Relaxed structures: Nb3MnSe6

In Nb3MnSe6, one Nb atom in 12 (site 2 of 2) was replaced by Ti or Sb. All runs used one cell of 40 atoms, in which the atoms and the lattice relaxed.

Nb3MnSe6 (P6322), spin-polarized, relaxed in PBEsol:
{"group": "P6_322", "cell": {"a": 5.984, "c": 12.615}, "sites": [["Mn", "2c", "1/3", "2/3", 0.25], ["Nb", "2a", 0, 0, 0], ["Nb", "4f", "1/3", "2/3", 0.0018], ["Se", "12i", 0.0091, 0.3344, 0.8685]]}

Ti substituting for Nb (site 2 of 2) in Nb3MnSe6 (P6322), 1 in 12, spin-polarized, relaxed in PBEsol:
40
Lattice="5.9822 0 0 -2.9911 5.1807 0 0 0 25.1187" pbc="T T T"
Ti 0 3.454 0.017
Se 1.987 0.019 1.635
Se 4.972 1.712 1.635
Se 2.014 3.45 1.635
Mn 0 3.454 3.12
Se 4.008 0.046 4.583
Se 1.027 1.686 4.583
Se 3.938 3.448 4.583
Nb 0 0 6.238
Nb 0 3.454 6.218
Nb 2.991 1.727 6.262
Se 0.946 1.731 7.901
Se -1.965 3.495 7.901
Se 1.018 5.135 7.901
Mn 2.991 1.727 9.407
Se -0.945 1.732 10.903
Se 1.963 3.496 10.903
Se -1.018 5.133 10.903
Nb 2.991 1.727 12.539
Nb 0 0 12.562
Nb 0 3.454 12.585
Se 1.973 0.047 14.221
Se 4.955 1.685 14.221
Se 2.046 3.448 14.221
Mn 0 3.454 15.716
Se 4.009 0.046 17.219
Se 1.026 1.686 17.219
Se 3.938 3.449 17.219
Nb 0 0 18.88
Nb 2.991 1.727 18.901
Nb 0 3.454 18.859
Se 0.949 1.732 20.537
Se -1.966 3.493 20.537
Se 1.017 5.137 20.537
Mn 2.991 1.727 22.023
Se -0.941 1.753 23.47
Se 1.944 3.489 23.47
Se -1.003 5.119 23.47
Nb 0 0 25.107
Nb 2.991 1.727 25.098

Ti substituting for Nb (site 2 of 2) in Nb3MnSe6 (P6322), 1 in 12, spin-polarized, relaxed in r2SCAN:
40
Lattice="6.0788 0 0 -3.0394 5.2644 0 0 0 26.284" pbc="T T T"
Ti 0 3.51 -0.002
Se 2.023 0.007 1.633
Se 5.061 1.748 1.633
Se 2.034 3.509 1.633
Mn 0 3.51 3.3
Se 4.068 0.032 4.913
Se 1.033 1.725 4.913
Se 4.017 3.507 4.913
Nb 0 0 6.565
Nb 3.039 1.755 6.576
Nb 0 3.51 6.556
Se 0.978 1.757 8.218
Se -2.007 3.539 8.218
Se 1.029 5.233 8.218
Mn 3.039 1.755 9.855
Se -0.978 1.757 11.491
Se 2.007 3.539 11.491
Se -1.029 5.233 11.491
Nb 0 0 13.143
Nb 3.039 1.755 13.134
Nb 0 3.51 13.153
Se 2.011 0.031 14.796
Se 5.046 1.726 14.796
Se 2.061 3.508 14.796
Mn 0 3.51 16.431
Se 4.068 0.031 18.069
Se 1.032 1.726 18.069
Se 4.018 3.508 18.069
Nb 0 0 19.722
Nb 3.039 1.755 19.731
Nb 0 3.51 19.713
Se 0.979 1.757 21.374
Se -2.007 3.538 21.374
Se 1.028 5.234 21.374
Mn 3.039 1.755 23.005
Se -0.978 1.772 24.636
Se 1.994 3.531 24.636
Se -1.016 5.226 24.636
Nb 0 0 26.274
Nb 3.039 1.755 26.276

Sb substituting for Nb (site 2 of 2) in Nb3MnSe6 (P6322), 1 in 12, spin-polarized, relaxed in PBEsol:
40
Lattice="6.0326 0 0 -3.0163 5.2244 0 0 0 25.2478" pbc="T T T"
Sb 0 3.483 -0.001
Se 1.922 0.158 1.744
Se 4.935 1.586 1.744
Se 2.192 3.481 1.744
Mn 0 3.483 3.223
Se 4.04 0.043 4.7
Se 1.034 1.704 4.7
Se 3.975 3.477 4.7
Nb 0 0 6.347
Nb 0 3.483 6.332
Nb 3.016 1.741 6.371
Se 0.957 1.745 7.996
Se -1.984 3.523 7.996
Se 1.027 5.181 7.996
Mn 3.016 1.741 9.487
Se -0.956 1.747 10.978
Se 1.981 3.523 10.978
Se -1.026 5.179 10.978
Nb 0 0 12.626
Nb 3.016 1.741 12.603
Nb 0 3.483 12.649
Se 1.99 0.046 14.274
Se 4.998 1.701 14.274
Se 2.061 3.478 14.274
Mn 0 3.483 15.762
Se 4.044 0.044 17.253
Se 1.033 1.7 17.253
Se 3.972 3.48 17.253
Nb 0 0 18.903
Nb 3.016 1.741 18.921
Nb 0 3.483 18.878
Se 0.961 1.749 20.551
Se -1.983 3.517 20.551
Se 1.021 5.183 20.551
Mn 3.016 1.741 22.021
Se 1.912 0.104 23.495
Se 4.987 1.604 23.495
Se 2.15 3.517 23.495
Nb 0 0 25.245
Nb 3.016 1.741 25.238

Sb substituting for Nb (site 2 of 2) in Nb3MnSe6 (P6322), 1 in 12, spin-polarized, relaxed in r2SCAN:
40
Lattice="6.1337 0 0 -3.0669 5.312 0 0 0 26.3403" pbc="T T T"
Nb 0 0 0.095
Nb 3.067 1.771 0.09
Se 1.966 0.135 1.78
Se 5.034 1.635 1.78
Se 2.201 3.542 1.78
Mn 0 3.541 3.382
Se 4.103 0.028 4.981
Se 1.04 1.744 4.981
Se 4.058 3.539 4.981
Nb 0 0 6.622
Nb 3.067 1.771 6.632
Nb 0 3.541 6.618
Se 0.99 1.771 8.264
Se -2.028 3.569 8.264
Se 1.038 5.284 8.264
Mn 3.067 1.771 9.889
Se -0.99 1.772 11.516
Se 2.027 3.569 11.516
Se -1.037 5.283 11.516
Nb 3.067 1.771 13.148
Nb 0 0 13.157
Nb 0 3.541 13.166
Se 2.03 0.029 14.798
Se 5.094 1.743 14.798
Se 2.077 3.54 14.798
Mn 0 3.541 16.425
Se 4.106 0.031 18.048
Se 1.04 1.741 18.048
Se 4.054 3.54 18.048
Nb 0 0 19.69
Nb 3.067 1.771 19.698
Nb 0 3.541 19.676
Se 0.986 1.776 21.333
Se -2.021 3.57 21.333
Se 1.036 5.277 21.333
Mn 3.067 1.771 22.914
Se 1.933 0.161 24.67
Se 5.028 1.593 24.67
Se 2.24 3.558 24.67
Sb 0 3.541 26.26
